Relaxed structures: Im-3m Li(110) on Fd-3m YIr2(110)

9 cells of Li(110) on 2 of YIr2(110), with [1-1-1] along [1-1-2]; the film is strained by +2.0% and +2.0% in the plane and −1.4% along its normal. The learned potential PET-MAD placed the film on the substrate, for up to three pairs of terminations. DFT then relaxed up to 6 Å on each side of the interface, with the rest of the substrate held and the rest of the film rigid, and the same atoms of each slab alone.

The interface (Ir40Li45Y20), relaxed in r2SCAN+rVV10:
105
Lattice="5.3129 7.5136 0 -5.3129 7.5136 0 0 0 35.84" pbc="T T F"
Y 0.009 2.041 6.706
Y -2.647 7.357 6.708
Y 2.666 7.357 6.708
Y 0.009 9.554 6.706
Ir -1.319 4.692 6.889
Ir 1.335 4.7 6.889
Ir -1.319 12.206 6.889
Ir 1.335 12.213 6.889
Ir 0.002 6.66 7.848
Ir 0.002 14.174 7.848
Ir -2.653 10.248 7.851
Ir 2.66 10.248 7.851
Ir -3.981 8.451 9.286
Ir -1.327 8.454 9.287
Ir 1.332 8.451 9.286
Ir 3.986 8.454 9.287
Y 0.003 3.767 9.359
Y -2.653 5.625 9.359
Y 2.66 5.625 9.359
Y 0.003 11.28 9.359
Ir 0.001 6.583 10.579
Ir -2.655 10.322 10.58
Ir 2.658 10.322 10.58
Ir 0.001 14.097 10.579
Y 0 1.878 11.937
Ir -1.328 4.696 11.937
Ir 1.328 4.696 11.937
Y -2.657 7.514 11.937
Y 2.656 7.514 11.937
Y 0 9.392 11.937
Ir -1.328 12.21 11.937
Ir 1.328 12.21 11.937
Ir 0 6.574 13.265
Ir -2.657 10.331 13.265
Ir 2.656 10.331 13.265
Ir 0 14.088 13.265
Y -0.001 3.74 14.595
Y -2.658 5.641 14.592
Y 2.657 5.64 14.596
Ir -3.985 8.45 14.633
Ir -1.33 8.455 14.613
Ir 1.327 8.455 14.622
Ir 3.983 8.45 14.62
Y -0.002 11.274 14.587
Ir -0.001 6.514 15.869
Ir -2.657 10.383 15.896
Ir 2.66 10.381 15.889
Ir -0.006 14.037 15.9
Ir -1.329 4.692 17.243
Ir 1.318 4.695 17.221
Y 0.006 9.443 17.23
Ir 1.329 12.216 17.226
Y 0.006 1.901 17.293
Y -2.646 7.477 17.276
Y 2.658 7.483 17.271
Ir -1.335 12.208 17.268
Ir -0.008 6.685 18.498
Ir 2.657 10.26 18.542
Ir -2.685 10.275 18.551
Ir -0.014 14.142 18.56
Li -0.018 3.952 19.463
Li -2.665 5.363 19.471
Li 2.509 5.425 19.465
Li 0.071 11.498 19.458
Li 4.002 8.422 19.905
Li 1.32 8.49 19.907
Li -1.267 8.648 19.866
Li -3.888 8.292 19.979
Li -0.294 6.41 20.975
Li 2.898 10.387 21.294
Li -2.823 10.78 21.343
Li -0.536 13.573 21.264
Li 0.108 10.239 22.21
Li -3.305 5.448 22.289
Li 2.085 7.138 22.265
Li 0.197 1.158 22.374
Li -2.021 7.967 22.433
Li -0.178 4.305 22.469
Li 0.134 2.833 24.574
Li 1.905 5.337 24.574
Li -1.046 6.172 24.574
Li -3.998 7.007 24.574
Li 3.676 7.842 24.574
Li 0.725 8.677 24.574
Li -2.227 9.512 24.574
Li 2.496 11.181 24.574
Li -0.456 12.016 24.574
Li 0.725 1.165 26.966
Li 2.496 3.669 26.966
Li -0.455 4.504 26.966
Li -3.407 5.339 26.966
Li 4.267 6.174 26.966
Li 1.316 7.008 26.966
Li -1.636 7.843 26.966
Li 3.087 9.513 26.966
Li 0.135 10.348 26.966
Li 0.132 2.834 29.308
Li 1.903 5.339 29.308
Li -1.048 6.173 29.308
Li -4 7.008 29.308
Li 3.674 7.843 29.308
Li 0.723 8.678 29.308
Li -2.229 9.513 29.308
Li 2.494 11.182 29.308
Li -0.458 12.017 29.308

The strained slab of Im-3m Li(110) alone (Li45), relaxed in r2SCAN+rVV10:
45
Lattice="5.3129 7.5136 0 -5.3129 7.5136 0 0 0 23.04" pbc="T T F"
Li 0.108 2.824 6.79
Li 1.879 5.328 6.79
Li -1.073 6.163 6.79
Li -4.025 6.998 6.79
Li 3.65 7.833 6.79
Li 0.698 8.668 6.79
Li -2.254 9.502 6.79
Li 2.469 11.172 6.79
Li -0.483 12.007 6.79
Li 0.702 1.154 9.129
Li 2.473 3.659 9.129
Li -0.479 4.494 9.129
Li -3.43 5.328 9.129
Li 4.244 6.163 9.129
Li 1.292 6.998 9.129
Li -1.659 7.833 9.129
Li 3.063 9.503 9.129
Li 0.112 10.338 9.129
Li 0.11 2.822 11.517
Li 1.881 5.327 11.517
Li -1.07 6.161 11.517
Li -4.022 6.996 11.517
Li 3.652 7.831 11.517
Li 0.701 8.666 11.517
Li -2.251 9.501 11.517
Li 2.472 11.17 11.517
Li -0.48 12.005 11.517
Li 0.702 1.154 13.909
Li 2.473 3.658 13.909
Li -0.479 4.493 13.909
Li -3.431 5.328 13.909
Li 4.244 6.163 13.909
Li 1.292 6.997 13.909
Li -1.66 7.832 13.909
Li 3.063 9.502 13.909
Li 0.111 10.337 13.909
Li 0.109 2.823 16.25
Li 1.88 5.328 16.25
Li -1.072 6.162 16.25
Li -4.024 6.997 16.25
Li 3.651 7.832 16.25
Li 0.699 8.667 16.25
Li -2.253 9.502 16.25
Li 2.47 11.172 16.25
Li -0.482 12.006 16.25

The interface (Ir40Li45Y20), relaxed in r2SCAN+rVV10:
105
Lattice="5.3129 7.5136 0 -5.3129 7.5136 0 0 0 38.4" pbc="T T F"
Ir -2.642 10.465 7.639
Ir 2.671 10.465 7.639
Y 0.003 3.569 8.607
Y 0.003 11.083 8.607
Y -2.654 5.704 8.722
Y 2.659 5.704 8.722
Ir -3.978 8.445 8.948
Ir -1.324 8.445 8.948
Ir 1.335 8.445 8.948
Ir 3.989 8.445 8.948
Ir 0.002 6.498 9.958
Ir 0.002 14.012 9.958
Ir -2.655 10.334 10.177
Ir 2.658 10.334 10.177
Ir -1.315 4.69 11.402
Ir 1.316 4.687 11.409
Ir -1.315 12.204 11.402
Ir 1.316 12.201 11.409
Y -0.002 1.883 11.45
Y -2.658 7.486 11.452
Y 2.655 7.486 11.452
Y -0.002 9.396 11.45
Ir 0 6.569 12.725
Ir 0 14.082 12.725
Ir -2.656 10.339 12.784
Ir 2.657 10.339 12.784
Y 0 3.757 14.086
Y -2.657 5.635 14.086
Y 2.656 5.635 14.086
Ir -3.985 8.453 14.086
Ir -1.328 8.453 14.086
Ir 1.328 8.453 14.086
Ir 3.985 8.453 14.086
Y 0 11.27 14.086
Ir -0.002 6.582 15.435
Ir -2.661 10.319 15.431
Ir 2.655 10.327 15.428
Ir -0.001 14.096 15.426
Y 0 1.89 16.678
Y -2.66 7.506 16.702
Y 2.655 7.521 16.681
Y -0.004 9.393 16.674
Ir -1.327 12.209 16.747
Ir -1.326 4.694 16.756
Ir 1.316 4.689 16.756
Ir 1.316 12.21 16.757
Ir -2.649 10.288 18.041
Ir 2.645 10.296 18.037
Ir -0.004 6.628 18.116
Ir -0.005 14.154 18.094
Y -2.66 5.671 19.322
Y 2.637 5.693 19.264
Ir -3.985 8.492 19.327
Ir -1.332 8.485 19.349
Ir 1.32 8.499 19.33
Ir 3.98 8.512 19.326
Y -0.044 11.193 19.317
Y 0.01 3.676 19.357
Ir -2.683 10.545 20.703
Ir 2.621 10.562 20.671
Li 0.009 14.332 20.863
Li 0.103 6.696 20.975
Li 0.062 1.794 21.498
Li -0.025 9.309 21.481
Li -2.637 8.022 21.571
Li 2.696 8.17 21.588
Li 3.48 5.069 22.074
Li 1.071 12.078 22.08
Li -1.409 4.524 22.28
Li 1.188 4.073 22.87
Li -1.606 10.541 23.488
Li 1.372 10.108 23.74
Li -1.359 2.104 23.836
Li -0.82 7.678 23.912
Li -0.373 14.072 23.904
Li 1.907 6.897 23.956
Li -3.748 8.73 23.969
Li -2.868 5.637 24.095
Li 0.754 2.832 26.234
Li -2.198 3.667 26.234
Li 2.525 5.337 26.234
Li -0.427 6.171 26.234
Li -3.379 7.006 26.234
Li 4.296 7.841 26.234
Li 1.344 8.676 26.234
Li -1.608 9.511 26.234
Li 0.163 12.015 26.234
Li 0.164 4.503 28.626
Li -2.788 5.338 28.626
Li 1.935 7.008 28.626
Li -1.017 7.842 28.626
Li -3.968 8.677 28.626
Li 3.706 9.512 28.626
Li 0.754 10.347 28.626
Li -2.197 11.182 28.626
Li -0.426 13.686 28.626
Li 0.752 2.833 30.968
Li -2.2 3.668 30.968
Li 2.523 5.338 30.968
Li -0.429 6.173 30.968
Li -3.38 7.007 30.968
Li 4.294 7.842 30.968
Li 1.342 8.677 30.968
Li -1.609 9.512 30.968
Li 0.161 12.017 30.968

The interface (Ir40Li45Y20), relaxed in r2SCAN+rVV10:
105
Lattice="5.3129 7.5136 0 -5.3129 7.5136 0 0 0 38.4" pbc="T T F"
Ir 0.011 6.468 7.587
Ir -2.647 10.445 7.59
Ir 2.666 10.445 7.59
Ir 0.011 13.981 7.587
Y 0.003 3.662 8.552
Y -2.654 5.728 8.552
Y 2.659 5.728 8.552
Y 0.003 11.175 8.552
Ir -1.326 8.449 8.788
Ir 3.987 8.449 8.788
Ir -3.977 8.456 8.793
Ir 1.336 8.456 8.793
Ir 0 6.557 10.118
Ir -2.655 10.348 10.121
Ir 2.658 10.348 10.121
Ir 0 14.07 10.118
Y -0.001 1.878 11.382
Ir -1.324 4.697 11.388
Ir 1.327 4.693 11.39
Y -2.657 7.51 11.381
Y 2.656 7.51 11.381
Y -0.001 9.392 11.382
Ir -1.324 12.21 11.388
Ir 1.327 12.207 11.39
Ir 0 6.574 12.764
Ir -2.657 10.331 12.764
Ir 2.656 10.331 12.764
Ir 0 14.088 12.764
Y 0 3.757 14.093
Y -2.657 5.635 14.093
Y 2.656 5.635 14.093
Ir -3.985 8.453 14.093
Ir -1.328 8.453 14.093
Ir 1.328 8.453 14.093
Ir 3.985 8.453 14.093
Y 0 11.27 14.093
Ir 0.003 6.599 15.478
Ir -2.656 10.314 15.466
Ir 2.657 10.315 15.479
Ir 0.001 14.108 15.471
Y -2.654 7.52 16.648
Y 2.655 7.53 16.643
Y -0.001 1.877 16.654
Y 0.002 9.395 16.662
Ir -1.325 4.698 16.774
Ir 1.325 4.688 16.772
Ir -1.326 12.207 16.767
Ir 1.324 12.21 16.781
Ir 0.008 6.625 18.131
Ir -2.651 10.276 18.113
Ir 2.656 10.298 18.137
Ir -0.003 14.141 18.116
Y -2.637 5.737 19.235
Y 2.654 5.761 19.204
Y 0.007 3.65 19.256
Ir -3.979 8.443 19.342
Ir 3.983 8.464 19.349
Y -0.025 11.174 19.266
Ir -1.327 8.442 19.353
Ir 1.321 8.475 19.361
Li -2.712 10.268 20.898
Li 0.045 14.097 20.901
Li 0.066 6.477 21.02
Li 2.681 10.388 20.962
Li 0.029 1.556 21.537
Li -2.618 7.755 21.542
Li 2.649 7.851 21.543
Li -0.063 9.106 21.556
Li 3.448 4.962 22.224
Li -2.293 4.983 23.118
Li 0.602 4.121 23.24
Li 1.186 10.127 23.847
Li 0.199 13.368 23.805
Li -0.722 7.471 23.925
Li -1.785 10.484 23.929
Li 2.138 6.677 24.002
Li -3.706 8.39 23.985
Li 3.981 9.12 23.954
Li 1.103 2.464 26.215
Li -1.848 3.299 26.215
Li 2.874 4.969 26.215
Li -0.077 5.804 26.215
Li -3.029 6.638 26.215
Li 4.645 7.473 26.215
Li 1.694 8.308 26.215
Li -1.258 9.143 26.215
Li 0.513 11.648 26.215
Li 0.514 4.135 28.607
Li -2.438 4.97 28.607
Li 2.285 6.64 28.607
Li -0.667 7.475 28.607
Li -3.618 8.309 28.607
Li 4.056 9.144 28.607
Li 1.104 9.979 28.607
Li -1.847 10.814 28.607
Li -0.077 13.319 28.607
Li 1.102 2.465 30.948
Li -1.85 3.3 30.948
Li 2.873 4.97 30.948
Li -0.079 5.805 30.948
Li -3.031 6.64 30.948
Li 4.644 7.475 30.948
Li 1.692 8.309 30.948
Li -1.26 9.144 30.948
Li 0.511 11.649 30.948
